Relaxed structures from a DFT study of gaseous OPh; name: phenoxyl radical

They can include metastable forms and fragments. An ion may have rearranged or come apart. Learned potentials proposed many of the starting structures.

The neutral form of the molecule with SMILES [O]c1ccccc1 (6 C, 5 H and 1 O atoms, doublet), relaxed in ωB97X-D3(BJ):
12
pbc="F F F"
O -2.092 1.646 0.029
C -1.113 0.876 0.016
C -1.284 -0.565 -0.014
C -0.198 -1.399 -0.028
C 1.104 -0.868 -0.015
C 1.314 0.521 0.013
C 0.248 1.38 0.028
H -2.301 -0.94 -0.023
H -0.335 -2.475 -0.05
H 1.956 -1.539 -0.027
H 2.327 0.906 0.023
H 0.374 2.457 0.05

The cation of the molecule with SMILES [O]c1ccccc1 (6 C, 5 H and 1 O atoms, charge +1, singlet), relaxed in ωB97X-D3(BJ):
12
pbc="F F F"
O -0.214 2.605 0.186
C -0.116 1.407 0.101
C -1.331 0.54 0.05
C -1.196 -0.802 -0.046
C 0.111 -1.354 -0.096
C 1.311 -0.596 -0.054
C 1.225 0.751 0.042
H -2.291 1.046 0.094
H -2.054 -1.463 -0.085
H 0.2 -2.435 -0.174
H 2.265 -1.107 -0.098
H 2.089 1.407 0.08

The anion of the molecule with SMILES [O]c1ccccc1 (6 C, 5 H and 1 O atoms, charge -1, singlet), relaxed in ωB97X-D3(BJ):
12
pbc="F F F"
O -0.233 2.699 0.207
C -0.125 1.441 0.11
C -1.26 0.557 0.043
C -1.129 -0.815 -0.063
C 0.124 -1.435 -0.11
C 1.252 -0.61 -0.047
C 1.146 0.764 0.059
H -2.246 1.016 0.077
H -2.028 -1.428 -0.111
H 0.217 -2.513 -0.192
H 2.244 -1.061 -0.081
H 2.038 1.385 0.106
